Relaxed structures from a DFT study of these cases:
- the reaction Ni* + SMe2(g) → Ni(SMe2)* at a top Ni atom (originally bonded to 5 Cl) on NiCl2(10-14)
- the reaction Ni(SMe2)* + 2 Cl* → Ni vacancy + NiCl2(SMe2)(g) at a top Ni atom (originally bonded to 5 Cl) on NiCl2(10-14)
- the reaction Ni* + 2 Cl* → Ni vacancy + NiCl2(g) at a top Ni atom (originally bonded to 5 Cl) on NiCl2(10-14)
- the reaction Ni* + 2 Cl* + SMe2(g) → Ni vacancy + NiCl2(SMe2)(g) at a top Ni atom (originally bonded to 5 Cl) on NiCl2(10-14)
- the etch reaction NiCl2(s) + SMe2(g) → NiCl2(SMe2)(g) of bulk NiCl2 (R-3m)
- a top Ni atom (originally bonded to 5 Cl) carrying 1 SMe2 on NiCl2(10-14)

They can include metastable forms and reference structures, such as a clean host or a free molecule. Learned potentials proposed many of the starting structures, and made any amorphous part.

A slab (C2Cl48H6Ni24S, net moment 48 μB), relaxed in r2SCAN+rVV10 with the first 18 atoms held:
81
Lattice="12.4831 0 0 -4.6805 11.5724 0 0 0 27.5" pbc="T T F"
Cl 9.55 1.821 6
Cl 6.689 3.749 6
Cl 3.828 5.678 6
Cl 0.968 7.607 6
Cl -1.893 9.536 6
Cl 7.73 11.464 6
Cl 4.924 1.132 6.312
Cl 2.064 3.06 6.312
Cl -0.797 4.989 6.312
Cl 8.825 6.918 6.312
Cl 5.965 8.847 6.312
Cl 3.104 10.775 6.312
Ni 7.295 1.563 6.384
Ni 4.435 3.492 6.384
Ni 1.574 5.42 6.384
Ni -1.287 7.349 6.384
Ni 8.336 9.278 6.384
Ni 5.475 11.207 6.384
Cl 2.516 0.638 8.749
Ni 4.867 1.043 8.717
Cl 7.225 1.456 8.702
Ni 1.998 2.967 8.717
Cl 4.357 3.382 8.699
Ni -0.861 4.896 8.724
Cl 1.499 5.309 8.7
Ni 8.764 6.821 8.718
Cl -1.361 7.238 8.701
Ni 5.904 8.759 8.718
Cl 8.262 9.165 8.699
Ni 3.046 10.689 8.72
Cl 5.402 11.1 8.702
Cl -0.354 2.57 8.759
Cl 9.277 4.492 8.762
Cl 6.41 6.428 8.751
Cl 3.553 8.359 8.755
Cl 0.696 10.285 8.756
Ni 2.474 0.575 11.134
Cl 4.822 0.975 11.108
Cl 1.965 2.901 11.1
Cl -0.897 4.837 11.117
Ni 6.367 6.364 11.138
Cl 8.715 6.766 11.102
Ni 3.509 8.296 11.141
Cl 5.857 8.692 11.109
Ni 0.653 10.221 11.142
Cl 3 10.621 11.112
Cl 0.121 0.164 11.154
Ni -0.399 2.506 11.153
Cl 6.867 4.029 11.163
Ni 9.233 4.426 11.159
Cl 4.003 5.953 11.167
Cl 1.149 7.877 11.174
Cl -1.706 9.802 11.17
Cl 9.747 2.113 11.289
Ni 0.057 0.05 13.458
Cl -0.341 2.428 13.544
Ni 6.79 3.927 13.474
Cl 9.147 4.446 13.549
Ni 3.935 5.846 13.481
Ni 1.083 7.78 13.489
Ni -1.774 9.7 13.484
Cl 2.43 0.479 13.554
Cl 6.293 6.288 13.554
Cl 3.447 8.208 13.558
Cl 0.595 10.133 13.558
Ni 9.737 2.087 13.79
Cl 5.617 11.369 13.834
Cl 7.4 1.768 13.877
Cl 4.531 3.663 13.873
Cl 1.678 5.594 13.902
Cl -1.168 7.514 13.907
Cl 8.459 9.439 13.891
H -0.81 3.993 15.782
S 9.893 2.397 16.149
H -0.415 1.365 16.209
H 10.115 4.762 16.157
C 10.785 3.945 16.411
H 10.749 0.242 16.628
C 11.137 1.248 16.764
H -1.429 4.007 17.465
H 11.302 1.449 17.821

A slab (C2Cl48H6Ni24S, net moment 48 μB), relaxed in r2SCAN+rVV10 with the first 18 atoms held:
81
Lattice="12.4831 0 0 -4.6805 11.5724 0 0 0 27.5" pbc="T T F"
Cl 9.55 1.821 6
Cl 6.689 3.749 6
Cl 3.828 5.678 6
Cl 0.968 7.607 6
Cl -1.893 9.536 6
Cl 7.73 11.464 6
Cl 4.924 1.132 6.312
Cl 2.064 3.06 6.312
Cl -0.797 4.989 6.312
Cl 8.825 6.918 6.312
Cl 5.965 8.847 6.312
Cl 3.104 10.775 6.312
Ni 7.295 1.563 6.384
Ni 4.435 3.492 6.384
Ni 1.574 5.42 6.384
Ni -1.287 7.349 6.384
Ni 8.336 9.278 6.384
Ni 5.475 11.207 6.384
Ni 4.868 1.045 8.717
Cl 7.227 1.457 8.704
Ni 2 2.969 8.717
Cl 4.362 3.383 8.701
Ni -0.858 4.898 8.724
Cl 1.5 5.311 8.702
Cl 6.411 6.432 8.748
Ni 8.765 6.825 8.716
Cl -1.36 7.24 8.702
Ni 5.906 8.763 8.716
Cl 8.264 9.17 8.701
Ni 3.048 10.692 8.719
Cl 5.404 11.104 8.704
Cl 2.518 0.64 8.752
Cl -0.354 2.571 8.764
Cl 9.279 4.494 8.761
Cl 3.554 8.362 8.754
Cl 0.698 10.287 8.755
Ni 2.474 0.574 11.139
Cl 4.825 0.974 11.109
Cl 1.968 2.903 11.101
Cl -0.897 4.841 11.118
Ni 6.367 6.368 11.133
Cl 8.715 6.769 11.1
Ni 3.51 8.297 11.14
Cl 5.857 8.694 11.108
Ni 0.655 10.222 11.141
Cl 3.001 10.621 11.112
Cl 0.123 0.164 11.164
Ni -0.395 2.506 11.159
Cl 6.866 4.032 11.153
Ni 9.234 4.429 11.154
Cl 4.004 5.955 11.166
Cl 1.152 7.878 11.172
Cl -1.7 9.801 11.167
Cl 9.748 2.116 11.288
Ni 0.055 0.048 13.474
Cl -0.341 2.428 13.55
Ni 6.789 3.931 13.458
Cl 9.137 4.445 13.547
Ni 3.935 5.848 13.48
Ni 1.084 7.777 13.486
Ni -1.775 9.696 13.481
Cl 2.433 0.474 13.555
Cl 6.293 6.29 13.551
Cl 3.448 8.207 13.558
Cl 0.598 10.13 13.559
Ni 9.732 2.09 13.778
Cl 5.621 11.37 13.848
Cl 7.399 1.764 13.853
Cl 4.536 3.665 13.881
Cl 1.68 5.59 13.9
Cl -1.165 7.509 13.902
Cl 8.461 9.428 13.877
H -0.765 4.019 15.848
S 10.108 2.299 16.117
H 10.103 4.714 16.096
C 10.795 3.939 16.419
H 7.957 3.308 16.506
H 7.966 1.556 16.789
C 8.518 2.48 16.939
H -1.472 4.033 17.483
H 8.688 2.648 18.002

A slab (C2Cl48H6Ni24S, net moment 48 μB), relaxed in r2SCAN+rVV10 with the first 18 atoms held:
81
Lattice="12.4831 0 0 -4.6805 11.5724 0 0 0 27.5" pbc="T T F"
Cl 9.55 1.821 6
Cl 6.689 3.749 6
Cl 3.828 5.678 6
Cl 0.968 7.607 6
Cl -1.893 9.536 6
Cl 7.73 11.464 6
Cl 4.924 1.132 6.312
Cl 2.064 3.06 6.312
Cl -0.797 4.989 6.312
Cl 8.825 6.918 6.312
Cl 5.965 8.847 6.312
Cl 3.104 10.775 6.312
Ni 7.295 1.563 6.384
Ni 4.435 3.492 6.384
Ni 1.574 5.42 6.384
Ni -1.287 7.349 6.384
Ni 8.336 9.278 6.384
Ni 5.475 11.207 6.384
Cl 2.513 0.647 8.749
Ni 4.867 1.048 8.716
Cl 7.229 1.457 8.702
Ni 1.995 2.972 8.719
Cl 4.362 3.383 8.701
Ni -0.862 4.899 8.728
Cl 1.501 5.309 8.702
Cl 6.407 6.438 8.749
Ni 8.765 6.824 8.72
Cl -1.357 7.237 8.702
Ni 5.906 8.763 8.717
Cl 8.267 9.167 8.7
Ni 3.047 10.694 8.718
Cl 5.407 11.1 8.702
Cl -0.36 2.576 8.764
Cl 9.274 4.498 8.767
Cl 3.549 8.366 8.753
Cl 0.692 10.293 8.753
Cl 0.126 0.16 11.145
Ni 2.473 0.58 11.133
Cl 4.819 0.979 11.107
Cl 1.955 2.905 11.106
Cl -0.904 4.839 11.123
Ni 6.367 6.37 11.137
Cl 8.712 6.768 11.106
Ni 3.51 8.302 11.139
Cl 5.854 8.698 11.108
Ni 0.654 10.228 11.139
Cl 2.998 10.628 11.109
Ni -0.407 2.505 11.16
Cl 6.862 4.036 11.152
Ni 9.23 4.423 11.168
Cl 4.006 5.959 11.166
Cl 1.155 7.884 11.168
Cl -1.699 9.805 11.166
Cl 9.742 2.104 11.268
Ni 0.061 0.042 13.449
Ni 6.785 3.931 13.462
Ni 3.937 5.856 13.479
Ni 1.084 7.783 13.483
Ni -1.767 9.701 13.479
Cl 2.426 0.482 13.552
Cl -0.393 2.406 13.557
Cl 9.134 4.402 13.559
Cl 6.295 6.293 13.554
Cl 3.448 8.217 13.56
Cl 0.601 10.138 13.56
Ni 9.681 2.011 13.742
Cl 7.333 1.728 13.767
Cl 5.625 11.31 13.789
Cl 4.53 3.672 13.878
Cl 1.683 5.599 13.886
Cl -1.162 7.517 13.888
Cl 8.468 9.433 13.879
S 9.613 2.224 16.105
H 7.806 0.721 16.328
H 11.682 1.026 16.354
H -0.592 2.795 16.421
H 4.676 11.421 16.355
C 8.822 0.725 16.716
C 11.275 1.96 16.744
H 8.808 0.759 17.804
H 11.234 1.929 17.832

A slab (C2Cl48H6Ni24S, net moment 48 μB), relaxed in r2SCAN+rVV10 with the first 18 atoms held:
81
Lattice="12.4831 0 0 -4.6805 11.5724 0 0 0 27.5" pbc="T T F"
Cl 9.55 1.821 6
Cl 6.689 3.749 6
Cl 3.828 5.678 6
Cl 0.968 7.607 6
Cl -1.893 9.536 6
Cl 7.73 11.464 6
Cl 4.924 1.132 6.312
Cl 2.064 3.06 6.312
Cl -0.797 4.989 6.312
Cl 8.825 6.918 6.312
Cl 5.965 8.847 6.312
Cl 3.104 10.775 6.312
Ni 7.295 1.563 6.384
Ni 4.435 3.492 6.384
Ni 1.574 5.42 6.384
Ni -1.287 7.349 6.384
Ni 8.336 9.278 6.384
Ni 5.475 11.207 6.384
Cl 2.516 0.642 8.747
Ni 4.868 1.046 8.715
Cl 7.227 1.459 8.703
Ni 1.997 2.97 8.718
Cl 4.357 3.383 8.7
Ni -0.859 4.898 8.727
Cl 1.5 5.311 8.703
Cl 6.412 6.434 8.745
Ni 8.767 6.824 8.717
Cl -1.356 7.24 8.702
Ni 5.907 8.763 8.716
Cl 8.262 9.169 8.701
Ni 3.047 10.693 8.716
Cl 5.405 11.098 8.703
Cl -0.352 2.572 8.766
Cl 9.279 4.493 8.761
Cl 3.555 8.362 8.751
Cl 0.697 10.289 8.754
Cl 0.128 0.16 11.147
Ni 2.474 0.576 11.134
Cl 4.819 0.977 11.106
Cl 1.961 2.901 11.106
Cl 6.858 4.034 11.139
Cl -0.901 4.834 11.12
Ni 6.37 6.367 11.13
Cl 8.715 6.762 11.102
Ni 3.51 8.299 11.137
Cl 5.859 8.692 11.107
Ni 0.654 10.223 11.139
Cl 3.002 10.62 11.106
Ni -0.405 2.499 11.169
Ni 9.232 4.417 11.157
Cl 4.005 5.958 11.161
Cl 1.154 7.879 11.164
Cl -1.7 9.801 11.16
Cl 9.738 2.102 11.263
Ni 6.775 3.925 13.441
Ni 0.059 0.049 13.458
Ni 3.933 5.856 13.477
Cl 6.295 6.286 13.55
Ni 1.081 7.78 13.48
Ni -1.77 9.701 13.474
Cl 2.429 0.479 13.551
Cl -0.389 2.401 13.561
Cl 9.134 4.39 13.554
Cl 3.448 8.213 13.555
Cl 0.602 10.134 13.556
Ni 9.668 2.008 13.739
Cl 7.325 1.728 13.772
Cl 5.615 11.302 13.756
Cl 4.526 3.672 13.873
Cl 1.683 5.597 13.873
Cl -1.168 7.513 13.88
Cl 8.464 9.433 13.869
S 9.852 2.045 16.108
H 7.861 0.711 16.264
H 7.833 3.331 16.303
H 9.306 4.334 16.413
H 4.676 11.323 16.367
C 8.86 0.661 16.695
C 8.838 3.401 16.72
H 8.822 0.698 17.782
H 8.8 3.349 17.808

A molecule (C2Cl2H6NiS, net moment 2 μB), relaxed in r2SCAN+rVV10:
12
C2Cl2H6NiS
Ni -1.105 0.953 -1.566
Cl 0.013 2.715 -1.875
Cl -2.895 -0.163 -1.589
S 0.386 -0.462 -0.599
C -0.549 -1.356 0.656
C 1.433 0.576 0.437
H -1.071 -0.66 1.309
H -1.276 -1.969 0.129
H 0.137 -1.983 1.224
H 2.107 -0.062 1.007
H 0.825 1.189 1.1
H 1.996 1.221 -0.232

A molecule (C2Cl2H6NiS, net moment 2 μB), relaxed in r2SCAN+rVV10:
12
C2Cl2H6NiS
Ni 0.061 -1.459 1.568
Cl 1.623 -2.732 0.943
Cl -1.122 -0.526 3.043
S -0.604 -0.473 -0.368
C 0.912 -0.191 -1.3
C -1.048 1.217 0.072
H 1.637 0.347 -0.692
H 1.31 -1.169 -1.554
H 0.671 0.369 -2.202
H -1.265 1.771 -0.84
H -0.243 1.689 0.632
H -1.933 1.157 0.699

A molecule (C2Cl2H6NiS), relaxed in r2SCAN+rVV10:
12
C2Cl2H6NiS
Ni -0.014 -1.623 -1.28
Cl -0.489 -0.772 -3.126
Cl 0.71 -2.975 0.12
S -0.774 -0.103 -0.12
C -0.139 -0.228 1.563
C 0.086 1.401 -0.629
H -0.558 -1.129 2.002
H 0.946 -0.293 1.561
H -0.483 0.657 2.098
H -0.215 1.606 -1.652
H -0.232 2.201 0.04
H 1.163 1.258 -0.575

A molecule (C2Cl2H6NiS), relaxed in r2SCAN+rVV10:
12
C2Cl2H6NiS
Ni 0.137 -1.604 1.253
Cl -0.396 -3.514 0.638
Cl 0.849 -0.047 2.447
S -0.331 -0.573 -0.474
C 1.188 0.27 -0.965
C -1.318 0.858 0.014
H 1.563 0.871 -0.141
H 1.908 -0.5 -1.232
H 0.959 0.881 -1.84
H -1.519 1.439 -0.886
H -0.788 1.441 0.762
H -2.251 0.478 0.424
